Relaxed surfaces of Sr8NaLi2Cu2Si4Cl5 (R-3m)

Miller indices refer to the conventional cell with roughly a = 4.4 Å, c = 101.7 Å. A slab's termination, or an adsorbate's site, needn't be the most stable one. Unless it was free, the lattice is the bulk crystal's, which may come from another functional.

A (0001) slab (10 Cl, 4 Cu, 4 Li, 2 Na, 8 Si and 16 Sr atoms), relaxed in r2SCAN+rVV10:
44
Lattice="4.3843 0 0 0 7.5938 0 0 0 49.2125" pbc="T T F"
Na 0 7.495 7.932
Cl 2.192 1.082 9.077
Cl 0 5.176 9.248
Sr 0 2.574 11.023
Sr 2.192 6.292 11.063
Si 0 0.015 13.003
Cu 2.192 1.269 12.98
Si 2.192 3.786 13.012
Cu 0 5.06 13.008
Sr 0 2.527 14.9
Sr 2.192 6.335 14.891
Cl 2.192 1.266 16.894
Cl 0 5.064 16.887
Sr 0 0 18.833
Sr 2.192 3.798 18.833
Li 2.192 1.266 20.742
Si 0 2.532 20.745
Li 0 5.063 20.743
Si 2.192 6.329 20.746
Sr 0 0 22.651
Sr 2.192 3.797 22.651
Cl 2.192 1.266 24.606
Cl 0 5.063 24.606
Sr 0 2.531 26.561
Sr 2.192 6.328 26.561
Si 0 -0.001 28.467
Li 2.192 1.265 28.47
Si 2.192 3.797 28.466
Li 0 5.062 28.469
Sr 0 2.531 30.379
Sr 2.192 6.327 30.38
Cl 2.192 1.265 32.318
Cl 0 5.061 32.325
Sr 0 0.004 34.312
Sr 2.192 3.79 34.322
Cu 2.192 1.262 36.232
Si 0 2.516 36.21
Cu 0 5.065 36.205
Si 2.192 6.339 36.2
Sr 2.192 3.833 38.149
Sr 0 7.551 38.189
Cl 0 4.949 39.965
Cl 2.192 1.449 40.136
Na 0 2.63 41.28

A (1 1 -2 12) slab (25 Cl, 10 Cu, 10 Li, 5 Na, 20 Si and 40 Sr atoms), relaxed in r2SCAN+rVV10 with the first 41 atoms held:
110
Lattice="7.5938 0 0 2.5313 34.931 0 0 0 25.8266" pbc="T T F"
Cu 2.531 16.004 10.972
Si 5.063 16.003 10.972
Sr 7.594 33.911 11.087
Sr 8.859 25.882 11.269
Cl 3.797 8.928 11.402
Sr 7.594 17.832 11.446
Cl 7.594 0.872 11.577
Na 1.266 10.312 11.761
Cl 6.328 27.777 11.761
Cl 2.531 19.751 11.944
Sr 2.531 2.791 12.075
Cl 6.328 11.695 12.12
Sr 3.797 29.672 12.252
Sr 5.063 21.643 12.435
Si 5.063 4.62 12.549
Cu 7.594 4.62 12.549
Sr 3.797 13.624 12.62
Li 6.328 31.517 12.73
Si 8.859 31.516 12.73
Li 2.531 23.487 12.913
Si 7.594 23.488 12.913
Sr 2.531 6.449 13.024
Si 1.266 15.453 13.094
Cu 6.328 15.453 13.094
Sr 3.797 33.361 13.209
Sr 5.063 25.332 13.391
Cl 7.594 8.378 13.524
Sr 3.797 17.282 13.568
Cl 3.797 0.322 13.699
Na 5.063 9.761 13.883
Cl 2.531 27.227 13.883
Cl 6.328 19.201 14.066
Sr 6.328 2.241 14.197
Cl 2.531 11.145 14.241
Sr 7.594 29.122 14.374
Sr 8.859 21.093 14.557
Si 1.266 4.07 14.671
Cu 3.797 4.069 14.671
Sr 7.594 13.074 14.742
Li 2.531 30.967 14.852
Si 5.063 30.966 14.852
Sr 2.597 3.814 7.929
Cl 2.931 20.815 8.034
Sr 3.554 30.693 7.975
Sr 5.217 22.598 8.236
Li 6.569 32.609 8.168
Cl 5.997 12.649 8.295
Li 2.282 24.685 8.371
Si 8.987 32.66 8.437
Si 4.976 5.661 8.455
Sr 3.79 14.494 8.535
Si 7.446 24.654 8.636
Cu 7.307 5.484 8.668
Sr 2.433 7.49 8.916
Si 1.335 16.411 8.961
Sr 3.714 34.52 8.971
Cu 6.6 16.372 9.196
Sr 5.16 26.511 9.204
Sr 3.749 18.372 9.318
Cl 3.633 1.38 9.644
Cl 7.729 9.273 9.627
Na 5.273 10.672 9.789
Cl 2.651 28.372 9.776
Sr 6.195 3.163 10
Cl 6.243 20.301 10.031
Sr 8.87 22.156 10.129
Sr 7.671 30.21 10.072
Cl 2.663 12.176 10.227
Sr 7.654 13.916 10.423
Si 5.102 32.047 10.374
Si 1.245 5.088 10.455
Cu 3.788 5.128 10.506
Si 3.774 24.102 10.643
Li 2.562 32.079 10.603
Li 6.325 24.054 10.794
Sr 6.287 7.065 10.962
Li 6.323 22.92 15.03
Sr 6.285 6.068 15.106
Cu 2.519 14.957 15.146
Si 5.054 14.996 15.223
Si 3.774 22.884 15.181
Cl 3.749 7.905 15.526
Sr 7.574 32.886 15.493
Sr 7.711 16.933 15.627
Cl 2.629 34.754 15.576
Sr 8.861 24.804 15.704
Na 1.176 9.418 15.846
Cl 6.229 26.667 15.819
Cl 2.694 18.675 16.011
Cl 6.175 10.751 16.105
Sr 2.577 1.713 16.333
Cu 7.316 3.704 16.466
Sr 3.635 28.5 16.495
Sr 5.154 20.478 16.624
Si 4.988 3.7 16.721
Sr 3.809 12.619 16.791
Cu 6.57 14.636 17.022
Si 8.971 30.463 16.97
Sr 2.481 5.511 17.145
Si 1.307 14.464 17.225
Si 7.451 22.31 17.186
Li 6.544 30.368 17.199
Cl 7.797 7.488 17.337
Sr 3.637 32.452 17.359
Li 2.285 22.299 17.463
Sr 5.224 24.367 17.6
Cl 5.932 34.215 17.606
Sr 3.689 16.292 17.723
Na 5.455 8.713 17.793
Cl 2.898 26.073 17.855

A (0 1 -1 14) slab (20 Cl, 8 Cu, 8 Li, 4 Na, 16 Si and 32 Sr atoms), relaxed in r2SCAN+rVV10 with the first 34 atoms held:
88
Lattice="4.3843 0 0 0 38.1739 0 0 0 28.6292" pbc="T T F"
Sr 2.192 19.768 11.979
Si 0 1.072 12.184
Cl 0 17.416 12.175
Cl 2.192 26.046 12.411
Sr 2.192 36.97 12.421
Na 2.192 15.562 12.633
Cl 0 34.649 12.633
Sr 2.192 32.328 12.845
Cl 2.192 5.078 12.855
Cl 0 13.709 13.091
Si 0 30.053 13.082
Sr 2.192 11.356 13.287
Si 0 9.095 13.531
Sr 2.192 23.115 13.733
Cu 0 20.855 13.978
Sr 2.192 2.172 14.189
Li 2.192 29.465 14.203
Sr 0 27.19 14.44
Li 0 38.071 14.426
Cu 2.192 8.507 14.652
Sr 0 6.247 14.896
Si 2.192 20.267 15.098
Sr 0 18.006 15.342
Cl 2.192 15.653 15.539
Si 2.192 37.483 15.547
Cl 0 24.283 15.774
Sr 0 35.208 15.784
Na 0 13.8 15.996
Cl 2.192 32.887 15.996
Cl 0 3.316 16.218
Sr 0 30.565 16.209
Si 2.192 28.29 16.445
Cl 2.192 11.946 16.454
Sr 0 9.594 16.65
Li 0 3.356 7.25
Sr 0 30.436 7.775
Cu 2.192 11.475 8.136
Sr 0 9.417 8.274
Si 2.192 2.71 8.587
Sr 0 21.208 8.633
Si 2.192 23.37 8.618
Sr 0 0.497 8.955
Cl 2.192 18.81 9.054
Cl 0 27.857 9.265
Sr 0 34.077 9.425
Cl 2.192 36.216 9.383
Na 0 17.05 9.483
Si 2.192 31.822 9.489
Cl 0 6.845 9.758
Sr 0 12.963 9.85
Cl 2.192 15.134 9.914
Sr 0 24.894 10.182
Si 2.192 10.661 10.287
Sr 0 3.961 10.524
Cu 2.192 22.491 10.727
Li 0 31.204 10.773
Li 2.192 1.677 10.973
Sr 2.192 28.844 11.081
Cu 0 10.175 11.342
Sr 2.192 7.815 11.593
Si 0 22.004 11.783
Si 2.192 7.358 16.847
Sr 0 21.547 17.036
Cu 2.192 19.187 17.287
Sr 0 0.518 17.549
Li 0 27.685 17.657
Cu 0 6.871 17.902
Li 2.192 36.332 17.856
Sr 2.192 25.401 18.105
Si 0 18.701 18.342
Sr 2.192 4.468 18.447
Cl 0 14.228 18.715
Sr 2.192 16.399 18.78
Cl 2.192 22.517 18.872
Na 2.192 12.312 19.146
Si 0 35.714 19.14
Cl 0 31.32 19.246
Sr 2.192 33.459 19.204
Cl 2.192 1.505 19.364
Cl 0 10.552 19.575
Sr 2.192 28.865 19.674
Si 0 5.992 20.011
Sr 2.192 8.154 19.996
Si 0 26.652 20.042
Sr 2.192 19.945 20.355
Cu 0 17.887 20.493
Sr 2.192 37.099 20.854
Li 2.192 26.006 21.38

A (1 1 -2 12) slab (25 Cl, 10 Cu, 10 Li, 5 Na, 20 Si and 40 Sr atoms), relaxed in r2SCAN+rVV10 with the first 41 atoms held:
110
Lattice="7.5938 0 0 2.5313 34.931 0 0 0 25.8786" pbc="T T F"
Sr 5.063 0.081 10.955
Sr 8.859 26.983 11.138
Cl 3.797 10.029 11.271
Sr 7.594 18.933 11.315
Cl 7.594 1.973 11.446
Na 1.266 11.412 11.629
Cl 6.328 28.878 11.629
Cl 2.531 20.852 11.813
Sr 2.531 3.892 11.944
Cl 6.328 12.796 11.988
Sr 3.797 30.773 12.121
Sr 5.063 22.744 12.303
Si 5.063 5.721 12.418
Cu 7.594 5.72 12.418
Sr 3.797 14.724 12.488
Li 6.328 32.617 12.599
Si 8.859 32.617 12.599
Li 2.531 24.588 12.782
Si 7.594 24.588 12.782
Sr 2.531 7.55 12.893
Si 1.266 16.554 12.963
Cu 6.328 16.554 12.963
Sr 3.797 34.461 13.077
Sr 5.063 26.433 13.26
Cl 7.594 9.478 13.393
Sr 3.797 18.382 13.437
Cl 3.797 1.423 13.568
Na 5.063 10.862 13.751
Cl 2.531 28.328 13.751
Cl 6.328 20.301 13.935
Sr 6.328 3.342 14.066
Cl 2.531 12.246 14.11
Sr 7.594 30.222 14.243
Sr 8.859 22.194 14.425
Si 1.266 5.17 14.54
Cu 3.797 5.17 14.54
Sr 7.594 14.174 14.61
Li 2.531 32.067 14.721
Si 5.063 32.067 14.721
Si 3.797 24.038 14.904
Li 6.328 24.038 14.904
Sr 2.593 4.911 7.798
Sr 3.565 31.782 7.847
Sr 5.291 23.747 8.048
Li 6.571 33.702 8.027
Cl 5.997 13.768 8.169
Li 2.286 25.675 8.219
Si 4.974 6.76 8.322
Si 8.99 33.752 8.306
Sr 3.785 15.608 8.41
Cu 7.304 6.583 8.537
Si 7.459 25.717 8.488
Sr 1.183 0.687 8.837
Sr 2.432 8.588 8.784
Si 1.335 17.558 8.839
Sr 5.148 27.599 9.034
Cu 6.585 17.478 9.072
Sr 3.788 19.406 9.271
Cl 3.638 2.479 9.516
Cl 7.729 10.374 9.494
Na 5.277 11.78 9.657
Cl 2.649 29.439 9.657
Cl 6.19 21.406 9.846
Sr 6.194 4.262 9.868
Sr 7.665 31.315 9.936
Cl 2.651 13.289 10.08
Sr 8.793 23.274 10.131
Si 5.102 33.151 10.247
Si 1.244 6.189 10.324
Sr 7.646 15.029 10.305
Cu 3.786 6.228 10.374
Si 3.756 25.134 10.432
Li 2.563 33.18 10.472
Li 6.298 25.15 10.657
Sr 6.286 8.165 10.829
Cu 2.501 17.064 10.908
Si 5.049 17.079 10.871
Sr 6.289 7.165 14.97
Cu 2.502 16.038 15.017
Si 5.048 16.042 15.056
Cl 0.097 0.927 15.446
Cl 3.746 9.009 15.422
Sr 7.572 33.988 15.357
Sr 8.876 25.953 15.547
Sr 7.654 18.045 15.621
Cl 6.22 27.811 15.648
Na 1.156 10.535 15.705
Cl 2.67 19.802 15.847
Cl 6.17 11.816 15.989
Sr 2.579 2.812 16.199
Cu 7.317 4.804 16.335
Sr 3.641 29.616 16.365
Sr 5.204 21.601 16.533
Si 4.991 4.805 16.594
Sr 3.809 13.701 16.633
Si 8.969 31.569 16.837
Cu 6.581 15.617 16.857
Sr 2.48 6.599 17.013
Si 7.487 23.527 17.013
Si 1.331 15.515 17.086
Li 6.544 31.477 17.07
Cl 7.824 8.588 17.209
Sr 3.635 33.559 17.226
Li 2.316 23.465 17.263
Sr 5.239 25.523 17.42
Cl 3.402 0.386 17.475
Sr 3.757 17.433 17.548
Na 5.474 9.76 17.639
Cl 2.902 27.196 17.717
Cl 6.008 19.196 17.834

A (1 0 -1 16) slab (20 Cl, 8 Cu, 8 Li, 4 Na, 16 Si and 32 Sr atoms), relaxed in r2SCAN+rVV10 with the first 32 atoms held:
88
Lattice="4.3843 0 0 0 39.4127 0 0 0 28.323" pbc="T T F"
Sr 2.192 38.384 11.777
Si 0 5.915 12.044
Sr 2.192 8.2 12.15
Cl 0 10.528 12.232
Sr 2.192 12.879 12.299
Sr 0 25.243 12.27
Si 0 15.15 12.414
Cu 2.192 27.515 12.385
Cl 2.192 1.951 12.942
Na 2.192 21.657 12.942
Cu 2.192 15.8 13.5
Si 0 28.165 13.471
Sr 0 18.071 13.615
Sr 2.192 30.436 13.586
Cl 0 32.787 13.653
Sr 2.192 35.114 13.734
Si 0 37.399 13.841
Sr 2.192 4.931 14.108
Li 0 7.216 14.215
Cl 2.192 24.184 14.38
Cl 0 21.081 14.763
Li 2.192 38.049 14.927
Sr 0 0.922 15.034
Si 2.192 7.866 15.301
Sr 0 10.151 15.408
Cl 2.192 12.478 15.489
Sr 2.192 27.194 15.528
Sr 0 14.829 15.556
Cu 0 29.466 15.642
Si 2.192 17.1 15.671
Cl 0 3.902 16.2
Na 0 23.608 16.2
Li 0 3.44 7.217
Li 2.192 34.16 7.77
Cl 2.192 21.003 8.294
Si 2.192 4.11 8.543
Sr 0 36.731 8.492
Sr 0 6.388 8.818
Cl 0 17.617 8.836
Sr 2.192 23.64 9.044
Cl 2.192 8.866 9.097
Sr 0 11.168 9.124
Si 2.192 13.347 9.378
Cu 0 25.963 9.445
Na 0 20.094 9.544
Cl 0 39.313 9.936
Sr 2.192 16.388 10.163
Si 2.192 26.439 10.201
Cu 0 13.974 10.259
Si 2.192 35.392 10.3
Sr 0 28.767 10.381
Sr 0 33.183 10.373
Sr 0 2.918 10.521
Cl 2.192 31.017 10.567
Li 2.192 5.236 10.874
Cl 0 22.48 11.201
Li 0 36.077 11.574
Cl 2.192 19.222 11.818
Cu 0 17.712 16.746
Sr 2.192 20.057 16.705
Si 2.192 30.087 16.684
Sr 0 32.437 16.736
Cl 2.192 34.733 16.802
Sr 0 37.023 17.092
Si 2.192 39.34 17.17
Sr 0 6.765 17.355
Cl 0 26.096 17.352
Li 2.192 9.129 17.542
Cl 2.192 22.825 17.793
Li 0 0.57 18.195
Sr 2.192 2.973 18.679
Sr 2.192 12.088 18.673
Cl 0 14.283 18.669
Si 0 9.861 18.791
Sr 2.192 16.631 18.758
Sr 0 28.998 18.801
Cu 2.192 31.281 18.808
Si 0 18.958 18.863
Cl 2.192 5.979 19.275
Cu 2.192 19.459 19.597
Na 2.192 25.205 19.673
Si 0 31.947 19.709
Sr 0 21.778 20.067
Sr 2.192 34.049 20.082
Cl 0 36.39 20.123
Si 0 1.624 20.43
Sr 2.192 38.84 20.438
Sr 2.192 8.611 20.582

A (1 0 -1 16) slab (20 Cl, 8 Cu, 8 Li, 4 Na, 16 Si and 32 Sr atoms), relaxed in r2SCAN+rVV10 with the first 32 atoms held:
88
Lattice="4.3843 0 0 0 39.4127 0 0 0 28.323" pbc="T T F"
Sr 2.192 38.384 11.777
Si 0 5.915 12.044
Sr 2.192 8.2 12.15
Cl 0 10.528 12.232
Sr 2.192 12.879 12.299
Sr 0 25.243 12.27
Si 0 15.15 12.414
Cu 2.192 27.515 12.385
Cl 2.192 1.951 12.942
Na 2.192 21.657 12.942
Cu 2.192 15.8 13.5
Si 0 28.165 13.471
Sr 0 18.071 13.615
Sr 2.192 30.436 13.586
Cl 0 32.787 13.653
Sr 2.192 35.114 13.734
Si 0 37.399 13.841
Sr 2.192 4.931 14.108
Li 0 7.216 14.215
Cl 2.192 24.184 14.38
Cl 0 21.081 14.763
Li 2.192 38.049 14.927
Sr 0 0.922 15.034
Si 2.192 7.866 15.301
Sr 0 10.151 15.408
Cl 2.192 12.478 15.489
Sr 2.192 27.194 15.528
Sr 0 14.829 15.556
Cu 0 29.466 15.642
Si 2.192 17.1 15.671
Cl 0 3.902 16.2
Na 0 23.608 16.2
Li 0 3.428 7.217
Li 2.192 34.166 7.779
Cl 2.192 20.997 8.293
Sr 0 36.735 8.489
Si 2.192 4.11 8.552
Sr 0 6.394 8.82
Cl 0 17.599 8.838
Cl 2.192 8.844 9.093
Sr 0 11.162 9.121
Sr 2.192 23.628 9.069
Si 2.192 13.331 9.382
Na 0 20.078 9.539
Cu 0 25.952 9.452
Cl 0 39.323 9.937
Cu 0 13.961 10.246
Sr 2.192 16.375 10.175
Si 2.192 26.436 10.202
Si 2.192 35.39 10.297
Sr 0 28.764 10.382
Sr 0 33.179 10.382
Sr 0 2.913 10.537
Cl 2.192 31.015 10.566
Li 2.192 5.235 10.872
Cl 0 22.474 11.198
Li 0 36.075 11.573
Cl 2.192 19.222 11.817
Cu 0 17.709 16.741
Sr 2.192 20.052 16.706
Si 2.192 30.082 16.682
Sr 0 32.426 16.735
Cl 2.192 34.735 16.798
Sr 0 37.025 17.09
Si 2.192 39.344 17.169
Sr 0 6.77 17.362
Cl 0 26.076 17.389
Li 2.192 9.13 17.544
Cl 2.192 22.835 17.805
Li 0 0.576 18.201
Sr 2.192 2.976 18.685
Sr 2.192 12.086 18.674
Cl 0 14.284 18.669
Si 0 9.862 18.784
Sr 2.192 16.624 18.755
Sr 0 29.033 18.795
Cu 2.192 31.301 18.821
Si 0 18.952 18.862
Cl 2.192 5.979 19.272
Na 2.192 25.225 19.495
Cu 2.192 19.455 19.599
Si 0 31.964 19.701
Sr 0 21.748 20.081
Sr 2.192 34.063 20.066
Cl 0 36.397 20.119
Si 0 1.631 20.443
Sr 2.192 38.844 20.439
Sr 2.192 8.613 20.594

A (11-20) slab (25 Cl, 10 Cu, 10 Li, 5 Na, 20 Si and 40 Sr atoms), relaxed in r2SCAN+rVV10:
110
Lattice="7.5938 0 0 2.5313 33.8125 0 0 0 24.1686" pbc="T T F"
Li 0.428 3.809 7.296
Li 9.697 30.004 7.296
Si 2.857 3.806 7.577
Si 7.268 30.006 7.577
Sr 5.139 1.815 7.675
Sr 5.11 5.818 7.722
Sr 5.015 27.994 7.722
Sr 4.986 31.998 7.675
Sr 2.241 9.636 7.784
Si 4.734 11.538 7.824
Si 5.392 22.275 7.824
Sr 7.884 24.177 7.784
Sr 2.219 13.452 7.876
Sr 7.906 20.36 7.876
Cl 0 0 7.956
Cl 7.537 7.669 8.086
Cu 7.073 11.53 8.092
Cu 3.053 22.282 8.092
Cl 2.588 26.144 8.086
Cl 7.501 15.485 8.183
Na 5.063 16.906 8.17
Cl 2.624 18.328 8.183
Si 6.462 3.798 9.724
Si 3.664 30.014 9.724
Sr 1.378 1.922 9.769
Sr 1.37 5.67 9.775
Sr 8.755 28.142 9.775
Sr 8.747 31.891 9.769
Cl 3.797 0 9.905
Li 3.943 3.786 9.857
Sr 6.086 9.535 9.939
Si 1.049 11.505 9.949
Si 9.076 22.308 9.949
Sr 4.039 24.278 9.939
Li 6.182 30.027 9.857
Cl 3.741 7.596 9.965
Cu 3.553 11.504 9.963
Sr 6.08 13.495 9.956
Sr 4.046 20.317 9.956
Cu 6.572 22.309 9.963
Cl 6.385 26.217 9.965
Cl 3.685 15.404 10.078
Na 1.266 16.906 10.058
Cl 6.441 18.408 10.078
Cl 0 0 12.084
Sr 5.167 1.885 12.084
Si 2.667 3.778 12.084
Li 7.75 3.794 12.084
Sr 5.143 5.68 12.084
Cl 7.54 7.596 12.084
Sr 2.343 9.565 12.084
Si 4.83 11.488 12.084
Cu 7.31 11.498 12.084
Sr 2.341 13.419 12.084
Cl 7.49 15.405 12.084
Na 5.063 16.906 12.084
Cl 2.635 18.408 12.084
Sr 7.785 20.394 12.084
Cu 2.815 22.314 12.084
Si 5.295 22.324 12.084
Sr 7.782 24.247 12.084
Cl 2.585 26.216 12.084
Sr 4.982 28.133 12.084
Li 2.375 30.019 12.084
Si 7.458 30.035 12.084
Sr 4.958 31.928 12.084
Cl 3.685 15.404 14.091
Na 1.266 16.906 14.111
Cl 6.441 18.408 14.091
Cl 3.741 7.596 14.204
Sr 6.086 9.535 14.23
Si 1.049 11.505 14.22
Cu 3.553 11.504 14.205
Sr 6.08 13.495 14.213
Sr 4.046 20.317 14.213
Cu 6.572 22.309 14.205
Si 9.076 22.308 14.22
Sr 4.039 24.278 14.23
Cl 6.385 26.217 14.204
Cl 3.797 0 14.264
Li 3.943 3.786 14.312
Li 6.182 30.027 14.312
Sr 1.378 1.922 14.4
Si 6.462 3.798 14.444
Sr 1.37 5.67 14.393
Sr 8.755 28.142 14.393
Si 3.664 30.014 14.444
Sr 8.747 31.891 14.4
Cl 7.501 15.485 15.986
Na 5.063 16.906 15.998
Cl 2.624 18.328 15.986
Cl 7.537 7.669 16.083
Cu 7.073 11.53 16.077
Cu 3.053 22.282 16.077
Cl 2.588 26.144 16.083
Cl 0 0 16.212
Si 4.734 11.538 16.345
Sr 2.219 13.452 16.293
Sr 7.906 20.36 16.293
Si 5.392 22.275 16.345
Sr 5.11 5.818 16.447
Sr 2.241 9.636 16.385
Sr 7.884 24.177 16.385
Sr 5.015 27.994 16.447
Sr 5.139 1.815 16.493
Sr 4.986 31.998 16.493
Si 2.857 3.806 16.591
Si 7.268 30.006 16.591
Li 0.428 3.809 16.873
Li 9.697 30.004 16.873

A (0 1 -1 17) slab (20 Cl, 8 Cu, 8 Li, 4 Na, 16 Si and 32 Sr atoms), relaxed in r2SCAN+rVV10 with the first 39 atoms held:
88
Lattice="4.3843 0 0 2.1922 40.0777 0 0 0 29.2596" pbc="T T F"
Si 2.192 28.388 12.016
Si 2.192 19.153 12.14
Sr 4.384 21.439 12.095
Cl 2.192 23.77 12.078
Sr 4.384 26.102 12.061
Sr 4.384 12.185 12.206
Cu 2.192 9.912 12.26
Cl 4.384 32.325 13.021
Li 4.384 18.473 13.207
Si 4.384 9.232 13.328
Sr 2.192 16.186 13.252
Cl 4.384 4.598 13.379
Sr 2.192 6.958 13.381
Na 2.192 2.712 13.68
Cl 4.384 0.827 13.98
Si 2.192 36.271 14.031
Sr 4.384 38.544 13.978
Sr 4.384 29.316 14.107
Li 2.192 27.03 14.152
Cl 2.192 13.178 14.338
Cu 4.384 35.591 15.099
Si 4.384 26.35 15.219
Sr 2.192 33.318 15.153
Si 4.384 17.114 15.343
Sr 2.192 19.401 15.298
Cl 4.384 21.732 15.281
Sr 2.192 24.063 15.264
Sr 2.192 10.146 15.41
Cu 4.384 7.873 15.463
Cl 2.192 30.286 16.224
Li 2.192 16.434 16.411
Si 2.192 7.194 16.531
Sr 4.384 14.148 16.456
Cl 2.192 2.56 16.583
Sr 4.384 4.92 16.584
Na 4.384 0.674 16.883
Si 4.384 34.232 17.235
Sr 2.192 36.506 17.182
Cl 4.384 38.866 17.183
Li 2.192 30.926 7.272
Sr 4.384 33.532 7.931
Cl 2.192 16.722 8.46
Si 4.384 30.531 8.618
Sr 2.192 28.131 8.823
Sr 2.192 23.511 8.853
Cl 4.384 25.887 8.914
Si 4.384 21.403 9.003
Sr 2.192 13.95 9.068
Cu 4.384 11.6 9.368
Li 2.192 20.454 9.781
Sr 4.384 18.189 9.872
Cl 2.192 34.201 10.029
Si 2.192 11.079 10.108
Sr 4.384 8.709 10.242
Cl 2.192 6.383 10.35
Na 4.384 4.434 10.68
Sr 4.384 0.245 10.815
Sr 2.192 31.342 10.794
Cl 2.192 2.589 10.851
Li 4.384 29.087 10.888
Si 4.384 38.188 10.993
Cl 4.384 15.065 11.244
Sr 4.384 35.278 11.927
Cu 2.192 37.534 11.902
Cl 4.384 11.253 17.235
Sr 2.192 27.196 17.42
Li 4.384 25 17.575
Sr 4.384 31.282 18.221
Cu 2.192 33.623 18.283
Cl 2.192 19.607 18.443
Si 2.192 24.081 18.38
Sr 4.384 17.367 18.497
Sr 4.384 21.977 18.534
Cu 2.192 5.937 18.669
Sr 4.384 8.18 18.724
Si 2.192 14.96 18.672
Cl 4.384 28.479 19.268
Sr 2.192 11.972 19.486
Si 4.384 5.246 19.557
Cl 4.384 0.788 19.711
Sr 2.192 3.133 19.752
Na 4.384 39.019 19.885
Li 4.384 14.605 19.981
Cl 2.192 37.071 20.211
Sr 4.384 34.727 20.326
Si 2.192 32.378 20.377
Cu 4.384 31.837 21.118
Sr 2.192 29.539 21.416

A (1 1 -2 12) slab (25 Cl, 10 Cu, 10 Li, 5 Na, 20 Si and 40 Sr atoms), relaxed in r2SCAN+rVV10 with the first 46 atoms held:
110
Lattice="7.5938 0 0 2.5313 34.931 0 0 0 27.149" pbc="T T F"
Na 5.063 14.164 11.453
Cl 2.531 31.629 11.453
Cl 6.328 23.603 11.636
Sr 6.328 6.643 11.767
Cl 2.531 15.547 11.811
Sr 7.594 33.524 11.944
Sr 8.859 25.496 12.127
Si 1.266 8.472 12.241
Cu 3.797 8.472 12.241
Sr 7.594 17.476 12.311
Si 2.531 0.437 12.422
Li 7.594 0.438 12.422
Si 3.797 27.34 12.605
Li 6.328 27.339 12.605
Sr 6.328 10.301 12.716
Cu 2.531 19.305 12.786
Si 5.063 19.305 12.786
Sr 5.063 2.282 12.9
Sr 8.859 29.184 13.083
Cl 3.797 12.23 13.216
Sr 7.594 21.134 13.26
Cl 7.594 4.174 13.391
Na 1.266 13.613 13.574
Cl 6.328 31.079 13.574
Cl 2.531 23.053 13.758
Sr 2.531 6.093 13.889
Cl 6.328 14.997 13.933
Sr 3.797 32.974 14.066
Sr 5.063 24.945 14.248
Si 5.063 7.922 14.363
Cu 7.594 7.921 14.363
Sr 3.797 16.926 14.433
Li 6.328 34.819 14.544
Si 8.859 34.818 14.544
Li 2.531 26.789 14.727
Si 7.594 26.79 14.727
Sr 2.531 9.751 14.837
Cu 6.328 18.755 14.908
Si 8.859 18.755 14.908
Sr 1.266 1.731 15.022
Sr 5.063 28.634 15.205
Cl 7.594 11.679 15.338
Sr 3.797 20.583 15.382
Cl 3.797 3.624 15.513
Na 5.063 13.063 15.696
Cl 2.531 30.529 15.696
Sr 7.324 34.493 7.746
Li 0.275 1.488 7.844
Si 2.704 1.62 8.095
Sr 7.477 18.53 8.213
Sr 5.075 3.468 8.694
Si 5.134 20.375 8.678
Cu 2.817 20.184 8.909
Sr 7.708 22.212 9.128
Cl 3.469 13.341 9.316
Cl 7.57 5.189 9.484
Cl 6.2 32.283 9.49
Sr 2.434 7.122 9.729
Na 1.118 14.404 9.736
Cl 6.517 16.073 9.809
Sr 3.831 34.061 9.826
Cl 2.519 24.017 9.877
Si 6.359 0.971 10.09
Si 4.956 8.903 10.149
Sr 5.037 25.916 10.063
Li 3.824 1.01 10.292
Sr 3.914 17.864 10.294
Li 2.231 28 10.25
Cu 7.299 8.932 10.412
Si 7.402 27.772 10.407
Sr 2.624 10.911 10.625
Sr 1.288 2.843 10.659
Cu 6.343 19.831 10.747
Si 8.868 19.798 10.676
Sr 5.229 29.81 10.918
Sr 3.84 21.747 11.223
Cl 3.787 4.653 11.323
Cl 7.64 12.644 11.389
Cl 2.485 14.583 15.76
Cl 6.338 22.574 15.826
Sr 6.285 5.48 15.926
Sr 7.428 32.348 16.231
Cu 3.782 7.396 16.402
Si 1.257 7.429 16.473
Sr 7.502 16.316 16.524
Sr 8.837 24.384 16.49
Cu 2.826 18.295 16.737
Si 5.254 34.386 16.742
Sr 6.211 9.363 16.854
Li 6.301 26.217 16.857
Li 2.831 34.158 16.899
Si 5.169 18.324 17
Sr 5.088 1.311 17.086
Si 3.767 26.256 17.059
Cl 7.606 3.21 17.272
Cl 3.608 11.153 17.34
Sr 8.826 28.097 17.323
Na 1.414 12.823 17.413
Sr 7.691 20.105 17.42
Cl 2.555 22.038 17.665
Cl 6.457 29.875 17.659
Cl 6.656 13.886 17.833
Sr 2.417 5.014 18.02
Cu 7.308 7.043 18.24
Si 4.992 6.852 18.471
Sr 5.051 23.759 18.455
Sr 2.648 8.697 18.935
Si 7.421 25.607 19.054
Li 2.256 25.739 19.305
Sr 5.332 27.665 19.403
